Relaxed structures from a DFT study of N2O adsorbed on bare C54-TiSi2(001)

They can include metastable forms and reference structures, such as a clean host or a free molecule. Learned potentials proposed many of the starting structures, and made any amorphous part.

A slab (2 N, 1 O, 64 Si and 32 Ti atoms), relaxed in vdW-DF2 with the first 48 atoms held:
99
Lattice="12.8861 0 0 -1.8106 12.8293 0 0 0 23.621" pbc="T T F"
Si 5.096 0.261 5.135
Ti 2.303 0.802 5.135
Si 12.396 1.342 5.135
Si 9.702 1.865 5.135
Ti 6.909 2.405 5.135
Si 4.116 2.946 5.135
Si 1.421 3.468 5.135
Ti 11.515 4.009 5.135
Si 8.722 4.55 5.135
Si 6.028 5.072 5.135
Ti 3.235 5.613 5.135
Si 0.442 6.154 5.135
Si 10.634 6.676 5.135
Ti 7.841 7.217 5.135
Si 5.048 7.757 5.135
Si 2.354 8.28 5.135
Ti -0.44 8.82 5.135
Si 9.654 9.361 5.135
Si 6.959 9.883 5.135
Ti 4.166 10.424 5.135
Si 1.373 10.964 5.135
Si -1.321 11.486 5.135
Ti 8.773 12.027 5.135
Si 5.979 12.568 5.135
Ti 0 0 7.319
Si 10.093 0.541 7.319
Si 7.399 1.063 7.319
Ti 4.606 1.604 7.319
Si 1.813 2.144 7.319
Si 12.005 2.666 7.319
Ti 9.212 3.207 7.319
Si 6.419 3.749 7.319
Si 3.725 4.27 7.319
Ti 0.931 4.811 7.319
Si 11.025 5.352 7.319
Si 8.331 5.873 7.319
Ti 5.538 6.415 7.319
Si 2.745 6.956 7.319
Si 0.05 7.478 7.319
Ti 10.144 8.019 7.319
Si 7.35 8.559 7.319
Si 4.656 9.081 7.319
Ti 1.864 9.622 7.319
Si -0.929 10.163 7.319
Si 9.262 10.685 7.319
Ti 6.469 11.226 7.319
Si 3.677 11.766 7.319
Si 0.982 12.288 7.319
Si 5.609 2.608 9.382
Si 0.137 3.662 9.449
Ti 6.437 0 9.531
Si 3.671 0.555 9.508
Si 0.98 0.995 9.48
Ti 11.1 1.642 9.527
Si 10.052 4.315 9.467
Si 4.698 5.248 9.47
Si 1.844 5.844 9.493
Si 9.15 7.04 9.534
Si 6.514 7.484 9.548
Si 0.925 8.568 9.493
Si 11.083 9.063 9.467
Si 5.53 10.251 9.547
Si 2.838 10.63 9.483
Ti 0.037 11.196 9.541
Si 7.402 12.342 9.536
Si 8.298 2.185 9.562
Ti 2.817 3.198 9.601
Ti 7.369 4.86 9.57
Ti -0.885 6.378 9.576
Ti 3.718 7.925 9.637
Ti 8.3 9.642 9.569
Si 9.983 11.829 9.55
Si 11.447 3.793 11.38
Ti 5.536 3.738 11.552
Ti 9.745 5.713 11.64
Si 3.716 5.766 11.632
Ti 1.427 7.221 11.607
Si 11.506 7.978 11.644
Ti 10.644 10.444 11.577
Ti 2.198 11.925 11.601
Si -0.48 12.651 11.639
Ti 8.528 0.873 11.736
Si 3.563 1.735 11.665
Ti 0.551 2.278 11.652
Si 8.321 3.52 11.726
Si 1.39 4.646 11.738
Si 6.241 6.33 11.739
Ti 6.083 8.954 11.668
Si 3.216 9.502 11.651
Si 0.603 9.688 11.689
Si 11.624 0.194 11.803
Si 4.998 11.457 11.829
Si 8.887 8.124 11.88
Si 5.87 0.786 12.254
Si 8.187 10.304 12.25
O 10.169 0.524 12.616
Si -0.699 5.945 12.616
N 0.322 2.289 13.834
N 0.194 2.313 14.942

A slab (2 N, 1 O, 64 Si and 32 Ti atoms), relaxed in optB88-vdW with the first 48 atoms held:
99
Lattice="12.6778 0 0 -1.7814 12.6219 0 0 0 23.2392" pbc="T T F"
Si 5.014 0.257 5.052
Ti 2.265 0.789 5.052
Si 12.195 1.321 5.052
Si 9.545 1.835 5.052
Ti 6.797 2.366 5.052
Si 4.05 2.899 5.052
Si 1.398 3.412 5.052
Ti 11.329 3.945 5.052
Si 8.581 4.476 5.052
Si 5.93 4.99 5.052
Ti 3.183 5.522 5.052
Si 0.434 6.054 5.052
Si 10.462 6.568 5.052
Ti 7.714 7.1 5.052
Si 4.966 7.632 5.052
Si 2.316 8.146 5.052
Ti -0.433 8.677 5.052
Si 9.498 9.21 5.052
Si 6.847 9.723 5.052
Ti 4.099 10.256 5.052
Si 1.351 10.787 5.052
Si -1.299 11.3 5.052
Ti 8.631 11.833 5.052
Si 5.883 12.365 5.052
Ti 0 0 7.201
Si 9.93 0.532 7.201
Si 7.279 1.046 7.201
Ti 4.532 1.578 7.201
Si 1.783 2.11 7.201
Si 11.811 2.623 7.201
Ti 9.063 3.156 7.201
Si 6.315 3.688 7.201
Si 3.665 4.201 7.201
Ti 0.916 4.733 7.201
Si 10.847 5.265 7.201
Si 8.196 5.779 7.201
Ti 5.448 6.311 7.201
Si 2.701 6.843 7.201
Si 0.049 7.357 7.201
Ti 9.98 7.889 7.201
Si 7.231 8.421 7.201
Si 4.581 8.934 7.201
Ti 1.834 9.466 7.201
Si -0.914 9.999 7.201
Si 9.113 10.512 7.201
Ti 6.364 11.045 7.201
Si 3.617 11.576 7.201
Si 0.966 12.089 7.201
Si 3.59 0.554 9.335
Si 9.965 4.217 9.315
Si 4.527 5.259 9.346
Si 1.853 5.791 9.348
Ti -0.883 6.321 9.316
Si 9.042 6.871 9.348
Si 0.905 8.41 9.343
Si 2.767 10.513 9.336
Si 0.92 1.042 9.375
Ti 10.902 1.59 9.425
Si 8.145 2.084 9.361
Si 5.489 2.594 9.356
Ti 2.717 3.167 9.403
Si -0.01 3.741 9.384
Ti 7.258 4.712 9.422
Si 6.384 7.359 9.357
Ti 3.648 7.888 9.428
Si 10.929 8.888 9.373
Ti 8.191 9.451 9.398
Si 5.447 10.01 9.375
Ti 0.02 11.048 9.427
Si 9.935 11.566 9.398
Si 7.307 12.071 9.393
Ti 4.544 12.616 9.391
Si 10.534 3.176 11.432
Ti 5 3.925 11.447
Ti 9.477 5.512 11.449
Ti 2.253 11.838 11.438
Si 5.765 1.413 11.505
Si 3.217 1.701 11.482
Ti 0.471 2.42 11.496
Si 7.903 3.248 11.518
Si 2.153 4.594 11.49
Si 6.72 6.166 11.49
Si 4.15 6.376 11.509
Ti 1.425 7.116 11.48
Ti 5.893 8.669 11.491
Si 3.19 9.435 11.486
Si 0.606 9.577 11.481
Ti 10.491 10.204 11.479
Si 5.299 11.242 11.496
Si 11.484 0.137 11.645
Ti 8.679 0.769 11.552
Si -0.456 5.175 11.594
Si 11.348 7.522 11.555
Si 8.714 7.982 11.586
Si -0.467 12.514 11.553
Si 7.978 10.167 11.942
O 10.156 0.408 12.65
N 0.32 2.429 13.615
N 0.219 2.421 14.728

A slab (64 Si and 32 Ti atoms), relaxed in vdW-DF2 with the first 48 atoms held:
96
Lattice="12.8861 0 0 -1.8106 12.8293 0 0 0 23.621" pbc="T T F"
Si 5.096 0.261 5.135
Ti 2.303 0.802 5.135
Si 12.396 1.342 5.135
Si 9.702 1.865 5.135
Ti 6.909 2.405 5.135
Si 4.116 2.946 5.135
Si 1.421 3.468 5.135
Ti 11.515 4.009 5.135
Si 8.722 4.55 5.135
Si 6.028 5.072 5.135
Ti 3.235 5.613 5.135
Si 0.442 6.154 5.135
Si 10.634 6.676 5.135
Ti 7.841 7.217 5.135
Si 5.048 7.757 5.135
Si 2.354 8.28 5.135
Ti -0.44 8.82 5.135
Si 9.654 9.361 5.135
Si 6.959 9.883 5.135
Ti 4.166 10.424 5.135
Si 1.373 10.964 5.135
Si -1.321 11.486 5.135
Ti 8.773 12.027 5.135
Si 5.979 12.568 5.135
Ti 0 0 7.319
Si 10.093 0.541 7.319
Si 7.399 1.063 7.319
Ti 4.606 1.604 7.319
Si 1.813 2.144 7.319
Si 12.005 2.666 7.319
Ti 9.212 3.207 7.319
Si 6.419 3.749 7.319
Si 3.725 4.27 7.319
Ti 0.931 4.811 7.319
Si 11.025 5.352 7.319
Si 8.331 5.873 7.319
Ti 5.538 6.415 7.319
Si 2.745 6.956 7.319
Si 0.05 7.478 7.319
Ti 10.144 8.019 7.319
Si 7.35 8.559 7.319
Si 4.656 9.081 7.319
Ti 1.864 9.622 7.319
Si -0.929 10.163 7.319
Si 9.262 10.685 7.319
Ti 6.469 11.226 7.319
Si 3.677 11.766 7.319
Si 0.982 12.288 7.319
Si 3.683 0.549 9.46
Si 0.936 1.07 9.518
Si 5.612 2.688 9.498
Si -0.031 3.706 9.543
Si 10.258 4.275 9.511
Ti 7.385 4.828 9.519
Si 4.607 5.35 9.475
Si 1.836 5.781 9.546
Si 9.199 6.963 9.495
Si 6.468 7.433 9.508
Si 0.924 8.568 9.492
Si 11.098 9.028 9.489
Ti 8.295 9.611 9.518
Si 5.486 10.233 9.503
Si 2.779 10.733 9.49
Ti -0.002 11.215 9.53
Si 10.118 11.814 9.49
Si 7.406 12.279 9.508
Ti 6.444 0.003 9.562
Ti 11.025 1.625 9.628
Si 8.159 2.137 9.564
Ti 2.796 3.211 9.597
Ti 11.974 6.431 9.559
Ti 3.7 8.05 9.555
Si 9.215 3.236 11.545
Ti 10.608 10.382 11.544
Ti 5.098 3.989 11.576
Ti 9.795 5.73 11.639
Si 4.261 6.49 11.635
Ti 1.508 7.256 11.603
Si 8.718 8.144 11.637
Ti 5.914 8.812 11.555
Si 7.745 11.011 11.626
Ti 2.195 12.128 11.599
Ti 8.725 0.701 11.702
Ti 0.528 2.365 11.661
Si 6.779 6.257 11.707
Si 3.1 9.636 11.671
Si 0.548 9.738 11.658
Si -0.532 12.676 11.67
Si 11.594 7.978 11.847
Si 9.717 12.779 11.788
Si 2.335 4.819 11.867
Si 5.059 11.305 11.892
Si -0.58 5.801 12.25
Si 6.168 0.679 12.272
Si 3.031 2.662 12.322
Si 10.979 2.036 12.677

A slab (64 Si and 32 Ti atoms), relaxed in optB88-vdW with the first 48 atoms held:
96
Lattice="12.6778 0 0 -1.7814 12.6219 0 0 0 23.2392" pbc="T T F"
Si 5.014 0.257 5.052
Ti 2.265 0.789 5.052
Si 12.195 1.321 5.052
Si 9.545 1.835 5.052
Ti 6.797 2.366 5.052
Si 4.05 2.899 5.052
Si 1.398 3.412 5.052
Ti 11.329 3.945 5.052
Si 8.581 4.476 5.052
Si 5.93 4.99 5.052
Ti 3.183 5.522 5.052
Si 0.434 6.054 5.052
Si 10.462 6.568 5.052
Ti 7.714 7.1 5.052
Si 4.966 7.632 5.052
Si 2.316 8.146 5.052
Ti -0.433 8.677 5.052
Si 9.498 9.21 5.052
Si 6.847 9.723 5.052
Ti 4.099 10.256 5.052
Si 1.351 10.787 5.052
Si -1.299 11.3 5.052
Ti 8.631 11.833 5.052
Si 5.883 12.365 5.052
Ti 0 0 7.201
Si 9.93 0.532 7.201
Si 7.279 1.046 7.201
Ti 4.532 1.578 7.201
Si 1.783 2.11 7.201
Si 11.811 2.623 7.201
Ti 9.063 3.156 7.201
Si 6.315 3.688 7.201
Si 3.665 4.201 7.201
Ti 0.916 4.733 7.201
Si 10.847 5.265 7.201
Si 8.196 5.779 7.201
Ti 5.448 6.311 7.201
Si 2.701 6.843 7.201
Si 0.049 7.357 7.201
Ti 9.98 7.889 7.201
Si 7.231 8.421 7.201
Si 4.581 8.934 7.201
Ti 1.834 9.466 7.201
Si -0.914 9.999 7.201
Si 9.113 10.512 7.201
Ti 6.364 11.045 7.201
Si 3.617 11.576 7.201
Si 0.966 12.089 7.201
Ti 10.864 1.576 9.341
Ti 2.732 3.157 9.343
Si 4.528 5.248 9.347
Si 7.286 12.109 9.347
Ti 6.322 0.005 9.407
Si 3.572 0.586 9.372
Si 0.936 1.061 9.365
Si 8.117 2.115 9.361
Si 5.477 2.62 9.36
Si -0.019 3.672 9.364
Si 10.023 4.145 9.374
Ti 7.273 4.728 9.405
Si 1.859 5.723 9.374
Ti -0.885 6.311 9.426
Si 9.074 6.822 9.354
Si 6.382 7.332 9.351
Ti 3.638 7.895 9.433
Si 0.912 8.42 9.357
Si 10.902 8.937 9.358
Ti 8.177 9.46 9.434
Si 5.433 10.022 9.351
Si 2.742 10.531 9.354
Ti 0.021 11.046 9.427
Si 9.955 11.634 9.375
Ti 5.91 8.676 11.435
Ti 8.549 0.782 11.497
Si 5.768 1.411 11.504
Ti 0.457 2.367 11.532
Si 7.828 3.328 11.506
Ti 5.039 3.95 11.496
Si -0.318 4.895 11.493
Ti 9.584 5.471 11.463
Si 6.714 6.156 11.525
Si 4.134 6.411 11.483
Ti 1.414 7.059 11.453
Si 11.248 7.812 11.528
Si 8.665 7.926 11.518
Si 3.15 9.425 11.517
Si 0.566 9.547 11.527
Ti 10.4 10.299 11.454
Si 7.683 10.948 11.482
Si 5.1 11.193 11.526
Ti 2.236 11.883 11.462
Si -0.545 12.463 11.493
Si 11.294 0.364 11.589
Si 3.174 1.93 11.574
Si 10.419 2.784 11.583
Si 2.289 4.381 11.581
